Tetragonal Mn2VGeN from first principles

Mn2VGeN was derived from Mn2FeGeN (I4/mcm; itself a constructed crystal) by replacing Fe by V.

How was it computed?
r2SCAN: meta-GGA DFT (VASP), gave the structure
PBEsol: plane-wave DFT (VASP), relaxed for itself
PET-OMat-S: machine-learned potential, relaxed for itself
BEEF-vdW: plane-wave DFT (VASP), relaxed for itself

Computing times, on virtual CPUs of a shared AMD EPYC server
Method | k-points | One run
r2SCAN (VASP) | 8×8×8 | not given
PBEsol (VASP) | 8×8×8 | not given
BEEF-vdW (VASP) | 8×8×8 | not given
LAK (VASP) | 8×8×8 | not given
PET-OMat-S | n/a | under 1 s on 1 CPU
PBEsol+DMFT (w2dynamics) | 8×8×8 | 14 min on 8 CPUs
One run is the wall time to compute the 10-atom cell from scratch, at fixed geometry with those k-points, plus any analysis of its bands, orbitals and charges, which differs between methods. DMFT's k-points and times are for primitive cells, which can have fewer atoms, and one run covers its bands and all the iterations of its loop.

r2SCAN tends to overstate a metal's moments. The formation energy's elemental references include antiferromagnetic fcc Mn. BEEF-vdW is a GGA with nonlocal correlation for dispersion forces, fitted with surface chemistry in mind. The density of states is a broadened average over interpolated bands, and can be 20% or more from the value at the Fermi level itself. Bulk Mn2VGeN was computed with parallel spins. At its relaxed geometry under PBEsol, one antiparallel start ends about 65 meV per magnetic atom higher, and no other order was tried. That test may not hold for r2SCAN, which finds much larger moments.

Where are the atoms?
The crystal is tetragonal (I4/mcm). Its primitive cell in extended XYZ format, in Å:
10
Lattice="-2.7671 2.7671 4.0997 2.7671 -2.7671 4.0997 2.7671 2.7671 -4.0997" pbc="T T T"
N 0 0 0
N 0 0 4.1
Mn 1.175 3.942 0
Mn 1.592 -1.175 4.1
Mn 1.592 1.175 0
Mn 1.175 1.592 4.1
V 0 0 2.05
V 0 0 6.149
Ge 0 2.767 2.05
Ge 2.767 0 2.05

What does the calculation predict?
Property | Method and value
Formation energy (eV/atom) | PBEsol gives −0.552, PET-OMat-S gives −0.461
Spin moment per atom (μB) | PBEsol gives 0.44, BEEF-vdW gives 0.68
Volume per atom (Å³) | PBEsol gives 10.77, PET-OMat-S gives 11.34
Bulk modulus (GPa) | PET-OMat-S gives 132
Density of states within 0.4 eV of E_F (states/eV per atom) | PBEsol gives 0.87, BEEF-vdW gives 0.85

Dynamical mean-field theory (PBEsol+DMFT in w2dynamics; U = 6.8 eV and J = 0.76 eV on Mn d; U = 5.8 eV and J = 0.64 eV on V d; a static U of 6 eV on N p) describes the paramagnet at 600 K. Such results depend on U and J, and some true Mott insulators stay metals. The paramagnet is a bad metal, in which d electrons of Mn scatter too strongly to form quasiparticles, so it has no mass enhancement. It has unscreened d moments of up to 2.6 μB.

What is known of its stability?
At 0 K, PET-OMat-S finds no imaginary vibration in a supercell of 80 atoms.